Relaxed surfaces of NbO (Pm-3m)

Miller indices refer to the conventional cell with roughly a = 4.2 Å. A slab's termination, or an adsorbate's site, needn't be the most stable one. Unless it was free, the lattice is the bulk crystal's, which may come from another functional.

A (100) slab with OH added as an adsorbate (HNb12O13), relaxed in RPBE with the first 12 atoms held:
26
Lattice="4.2578 4.2578 0 -4.2578 4.2578 0 0 0 21.1666" pbc="T T F"
O 0 2.129 6.223
O -2.129 4.258 6.223
O 2.129 4.258 6.223
O 0 6.387 6.223
Nb -2.129 2.129 6.327
Nb 2.129 2.129 6.327
O 0 0 8.269
Nb 0 2.129 8.269
Nb -2.129 4.258 8.269
O 0 4.258 8.269
Nb 2.129 4.258 8.269
Nb 0 6.387 8.269
O -0.001 6.387 10.436
O 0.001 2.129 10.494
O -2.128 4.258 10.461
O 2.13 4.258 10.462
Nb -2.065 2.129 10.607
Nb 2.066 2.129 10.607
Nb 0 6.387 12.445
Nb -2.131 4.247 12.5
Nb 2.128 4.27 12.5
Nb 0.002 2.13 12.832
O -0.002 4.34 12.907
O -0.002 8.433 12.904
O 0.149 2.123 14.794
H -0.654 2.12 15.338

A (100) slab with OH added as an adsorbate (HNb12O13), relaxed in RPBE with the first 12 atoms held:
26
Lattice="4.2578 4.2578 0 -4.2578 4.2578 0 0 0 21.1666" pbc="T T F"
O 0 2.129 6.223
O -2.129 4.258 6.223
O 2.129 4.258 6.223
O 0 6.387 6.223
Nb -2.129 2.129 6.327
Nb 2.129 2.129 6.327
O 0 0 8.269
Nb 0 2.129 8.269
Nb -2.129 4.258 8.269
O 0 4.258 8.269
Nb 2.129 4.258 8.269
Nb 0 6.387 8.269
O -2.134 4.254 10.436
O 0.004 6.392 10.437
O 0.01 2.137 10.506
O 2.121 4.247 10.506
Nb -2.114 2.114 10.594
Nb 2.104 2.154 10.6
Nb -2.122 4.298 12.461
Nb -0.04 6.38 12.462
Nb -0.062 2.129 12.613
Nb 2.129 4.32 12.613
O -4.183 4.183 12.765
O -0.021 4.279 12.987
O -1.264 1.265 14.314
H -1.892 1.893 14.705
